Relaxed structures from a DFT study of Ti on Ga's site next to interstitial O in Ga2O3 (C2/m); at a 6-fold site of Ga and a 3-fold site of O

They can include metastable forms, forms that only their symmetry keeps from distorting, and reference structures, such as a clean host or a free molecule. Many lattices were held, and may come from another functional. Learned potentials proposed many of the starting structures, and made any amorphous part.

A supercell with the defect (31 Ga, 49 O and 1 Ti atoms, charge +1), relaxed in r2SCAN:
81
Lattice="-7.5171 -1.5199 5.6388 -6.1283 7.5996 -0.0022 -4.7395 -7.5996 -5.6432" pbc="T T T"
O -8.792 -3.021 -5.273
Ga -6.879 -3.19 -4.751
Ga -6.951 -6.128 -4.59
O -5.041 -6.076 -4.3
O -11.168 -1.548 -4.278
Ga -4.009 -4.583 -3.983
Ga -10.147 -3.051 -3.977
Ga -10.216 -0.012 -3.99
O -7.295 -4.581 -3.473
O -6.762 -1.719 -3.456
O -7.311 -7.628 -3.429
O -7.948 -0.911 -3.051
O -9.662 -6.074 -2.209
O -9.666 -3.032 -2.204
O -3.593 -1.524 -2.213
O -9.849 0.041 -2.19
O -9.689 3.03 -2.21
Ga -6.861 -4.558 -1.692
Ga -12.971 -3.047 -1.685
Ga -12.956 -0.016 -1.659
Ga -6.839 1.543 -1.624
O -11.957 -4.559 -1.401
O -11.978 -1.541 -1.36
Ga -6.75 -1.51 -1.429
O -5.809 0.036 -1.383
O -12.011 1.529 -1.357
O -5.833 3.054 -1.374
O -5.831 -3.074 -1.325
Ga -10.042 -7.587 -1.058
Ga -10.054 -4.548 -1.053
Ga -3.911 -3.05 -1.051
Ga -10.072 -1.514 -1.05
Ga -3.899 0 -1.047
Ga -10.099 1.54 -1.027
O -8.171 -4.537 -0.356
O -14.297 -3.028 -0.355
O -8.181 1.511 -0.358
O -8.166 4.557 -0.361
O -8.188 -1.515 -0.295
O -14.283 -0.04 -0.32
O -2.03 -0.016 -0.346
O -10.193 -6.091 0.346
O -10.231 -3.027 0.347
O -4.103 -1.519 0.346
O -4.084 1.521 0.346
O -10.222 3.041 0.349
O -16.354 -1.494 0.351
O -10.23 0.006 0.355
Ga -14.437 1.588 1.011
Ga -8.328 3.037 1.037
Ga -8.341 6.057 1.045
Ga -8.355 -3.018 1.08
Ti -14.483 -1.5 1.137
Ga -8.351 0.004 1.07
O -12.505 -4.59 1.301
O -6.435 -3.016 1.398
O -12.561 -1.491 1.368
O -6.424 0 1.368
O -12.551 1.544 1.384
O -6.416 3.036 1.371
Ga -11.555 -3.046 1.651
Ga -5.411 -1.509 1.685
Ga -11.54 0.033 1.66
Ga -5.415 1.517 1.66
Ga -11.552 3.068 1.657
O -8.714 -4.543 2.211
O -8.727 -1.507 2.235
O -14.762 0.054 2.195
O -8.71 1.525 2.191
O -8.719 4.546 2.194
O -11.08 -0.007 3.426
O -11.073 3.038 3.433
O -11.051 6.085 3.447
Ga -8.185 1.511 3.94
Ga -8.208 -1.516 3.991
Ga -14.346 3.055 3.976
O -7.199 -0.002 4.248
O -13.338 4.565 4.272
Ga -11.448 1.506 4.566
Ga -11.436 4.555 4.576
O -9.544 1.472 5.223

A supercell with the defect (31 Ga, 49 O and 1 Ti atoms, charge +1), relaxed in HSE06:
81
Lattice="-7.5171 -1.5199 5.6388 -6.1283 7.5996 -0.0022 -4.7395 -7.5996 -5.6432" pbc="T T T"
O -8.791 -3.022 -5.265
Ga -6.879 -3.195 -4.751
Ga -6.949 -6.131 -4.582
O -5.037 -6.081 -4.303
O -11.16 -1.545 -4.284
Ga -4.018 -4.584 -3.988
Ga -10.152 -3.048 -3.979
Ga -10.215 -0.011 -3.984
O -7.273 -4.583 -3.469
O -6.772 -1.706 -3.466
O -7.288 -7.63 -3.425
O -7.914 -0.914 -3.067
O -9.688 -6.074 -2.211
O -9.69 -3.029 -2.204
O -3.615 -1.525 -2.215
O -9.868 0.039 -2.186
O -9.715 3.031 -2.214
Ga -6.855 -4.557 -1.687
Ga -12.964 -3.046 -1.683
Ga -12.947 -0.015 -1.656
Ga -6.834 1.54 -1.625
O -11.962 -4.557 -1.395
O -11.983 -1.54 -1.357
Ga -6.744 -1.506 -1.411
O -5.813 0.033 -1.374
O -12.016 1.53 -1.353
O -5.838 3.051 -1.372
O -5.838 -3.067 -1.327
Ga -10.048 -7.585 -1.06
Ga -10.056 -4.546 -1.055
Ga -3.913 -3.051 -1.054
Ga -10.076 -1.512 -1.051
Ga -3.897 -0.001 -1.05
Ga -10.099 1.538 -1.031
O -8.174 -4.541 -0.364
O -14.3 -3.025 -0.367
O -2.032 -0.015 -0.354
O -8.18 1.513 -0.369
O -8.167 4.557 -0.37
O -8.189 -1.514 -0.298
O -14.286 -0.046 -0.329
O -10.19 -6.091 0.357
O -10.229 -3.027 0.36
O -16.349 -1.491 0.363
O -4.099 -1.52 0.356
O -10.228 0.006 0.368
O -4.08 1.521 0.355
O -10.22 3.04 0.355
Ga -14.437 1.59 1.015
Ga -8.324 3.037 1.036
Ga -8.336 6.056 1.047
Ga -8.354 -3.016 1.087
Ti -14.481 -1.497 1.125
Ga -8.35 0.004 1.075
O -12.506 -4.592 1.3
O -6.428 -3.016 1.39
O -12.56 -1.493 1.364
O -6.418 -0.001 1.364
O -12.547 1.542 1.377
O -6.408 3.038 1.366
Ga -11.565 -3.049 1.649
Ga -5.415 -1.51 1.683
Ga -11.548 0.03 1.657
Ga -5.421 1.518 1.657
Ga -11.558 3.065 1.652
O -8.687 -4.542 2.215
O -8.701 -1.507 2.24
O -14.739 0.045 2.193
O -8.683 1.527 2.193
O -8.694 4.545 2.196
O -11.103 -0.007 3.423
O -11.098 3.037 3.429
O -11.08 6.085 3.446
Ga -8.181 1.514 3.943
Ga -8.202 -1.516 3.997
Ga -14.338 3.053 3.981
O -7.207 0.001 4.255
O -13.343 4.564 4.276
Ga -11.452 1.505 4.562
Ga -11.44 4.552 4.571
O -9.547 1.481 5.215

A supercell with the defect (31 Ga, 49 O and 1 Ti atoms, charge +1), relaxed in PBEsol:
81
Lattice="-7.5171 -1.5199 5.6388 -6.1283 7.5996 -0.0022 -4.7395 -7.5996 -5.6432" pbc="T T T"
O -8.795 -3.021 -5.276
Ga -6.882 -3.19 -4.752
Ga -6.952 -6.128 -4.583
O -5.04 -6.076 -4.301
O -11.167 -1.548 -4.279
Ga -4.012 -4.582 -3.982
Ga -10.149 -3.05 -3.976
Ga -10.216 -0.012 -3.993
O -7.302 -4.58 -3.472
O -6.758 -1.717 -3.458
O -7.318 -7.629 -3.427
O -7.945 -0.906 -3.047
O -9.658 -6.074 -2.21
O -9.661 -3.032 -2.204
O -3.587 -1.525 -2.213
O -9.838 0.038 -2.194
O -9.683 3.03 -2.211
Ga -6.861 -4.558 -1.693
Ga -12.972 -3.045 -1.685
Ga -12.958 -0.016 -1.658
Ga -6.839 1.542 -1.625
O -11.961 -4.557 -1.401
O -11.979 -1.54 -1.361
Ga -6.743 -1.507 -1.413
O -5.806 0.038 -1.382
O -12.012 1.527 -1.361
O -5.836 3.053 -1.375
O -5.832 -3.074 -1.326
Ga -10.042 -7.587 -1.059
Ga -10.056 -4.548 -1.056
Ga -3.91 -3.051 -1.054
Ga -10.073 -1.515 -1.055
Ga -3.895 0.001 -1.051
Ga -10.098 1.539 -1.031
O -8.171 -4.538 -0.356
O -14.297 -3.022 -0.355
O -8.18 1.51 -0.357
O -8.164 4.556 -0.36
O -8.188 -1.515 -0.291
O -14.284 -0.043 -0.318
O -2.029 -0.015 -0.344
O -10.195 -6.091 0.346
O -10.232 -3.027 0.347
O -4.103 -1.52 0.345
O -4.084 1.522 0.345
O -10.222 3.04 0.347
O -16.354 -1.495 0.351
O -10.23 0.005 0.351
Ga -14.437 1.585 1.013
Ga -8.327 3.037 1.039
Ga -8.34 6.057 1.048
Ga -8.355 -3.019 1.086
Ti -14.484 -1.506 1.142
Ga -8.351 0.004 1.076
O -12.506 -4.587 1.302
O -6.432 -3.016 1.397
O -12.561 -1.491 1.37
O -6.422 -0.001 1.366
O -12.548 1.544 1.383
O -6.413 3.036 1.372
Ga -11.556 -3.045 1.652
Ga -5.411 -1.51 1.686
Ga -11.54 0.032 1.658
Ga -5.417 1.517 1.661
Ga -11.552 3.067 1.658
O -8.719 -4.544 2.211
O -8.735 -1.508 2.236
O -14.763 0.052 2.195
O -8.716 1.526 2.192
O -8.726 4.545 2.194
O -11.074 -0.006 3.424
O -11.069 3.039 3.433
O -11.046 6.085 3.447
Ga -8.184 1.512 3.938
Ga -8.207 -1.515 3.99
Ga -14.345 3.055 3.975
O -7.201 -0.001 4.246
O -13.341 4.565 4.27
Ga -11.451 1.507 4.561
Ga -11.438 4.556 4.573
O -9.544 1.473 5.223

A supercell with the defect (31 Ga, 49 O and 1 Ti atoms, charge +1), relaxed in RPBE:
81
Lattice="-7.5171 -1.5199 5.6388 -6.1283 7.5996 -0.0022 -4.7395 -7.5996 -5.6432" pbc="T T T"
O -8.801 -3.018 -5.284
Ga -6.883 -3.189 -4.744
Ga -6.963 -6.125 -4.577
O -5.05 -6.069 -4.297
O -11.177 -1.554 -4.271
Ga -3.998 -4.585 -3.978
Ga -10.142 -3.054 -3.974
Ga -10.223 -0.011 -4.003
O -7.353 -4.576 -3.469
O -7.364 -7.628 -3.422
O -6.766 -1.728 -3.425
O -7.976 -0.911 -3.051
O -9.606 -6.072 -2.216
O -9.613 -3.034 -2.212
O -3.543 -1.524 -2.221
O -9.835 0.048 -2.204
O -9.628 3.025 -2.216
Ga -6.874 -4.557 -1.698
Ga -12.985 -3.047 -1.687
Ga -12.963 -0.017 -1.661
Ga -6.848 1.545 -1.625
O -11.955 -4.557 -1.418
O -11.976 -1.545 -1.377
Ga -6.721 -1.515 -1.397
O -5.796 0.043 -1.4
O -12.013 1.531 -1.368
O -5.829 3.055 -1.385
O -5.814 -3.089 -1.325
Ga -10.029 -7.586 -1.067
Ga -10.05 -4.547 -1.062
Ga -3.893 -3.053 -1.064
Ga -10.066 -1.515 -1.069
Ga -3.884 0.004 -1.06
Ga -10.098 1.542 -1.033
O -8.162 -4.531 -0.342
O -14.287 -3.02 -0.331
O -8.179 -1.514 -0.29
O -14.272 -0.041 -0.303
O -2.018 -0.017 -0.335
O -8.175 1.505 -0.346
O -8.154 4.555 -0.349
O -10.203 -6.09 0.331
O -10.242 -3.025 0.331
O -16.363 -1.493 0.339
O -4.115 -1.518 0.331
O -10.241 0.003 0.338
O -4.095 1.523 0.333
O -10.229 3.04 0.34
Ga -14.442 1.585 1.018
Ga -8.336 3.035 1.049
Ga -8.366 -3.02 1.09
Ga -8.361 0.003 1.08
Ga -8.352 6.056 1.056
Ti -14.491 -1.508 1.155
O -12.504 -4.593 1.309
O -6.441 -3.012 1.414
O -12.567 -1.487 1.376
O -6.429 -0.003 1.376
O -12.555 1.548 1.403
O -6.422 3.033 1.383
Ga -11.552 -3.043 1.651
Ga -5.401 -1.509 1.693
Ga -11.534 0.035 1.661
Ga -5.411 1.515 1.664
Ga -11.545 3.073 1.663
O -8.77 -4.545 2.216
O -8.785 -1.509 2.239
O -14.809 0.055 2.201
O -8.766 1.524 2.199
O -8.779 4.544 2.2
O -11.025 -0.003 3.418
O -11.018 3.043 3.43
O -10.991 6.084 3.443
Ga -8.188 1.509 3.935
Ga -8.213 -1.515 3.983
Ga -14.35 3.056 3.97
O -7.189 -0.004 4.226
O -13.333 4.566 4.256
Ga -11.442 1.51 4.554
Ga -11.431 4.559 4.571
O -9.534 1.467 5.233
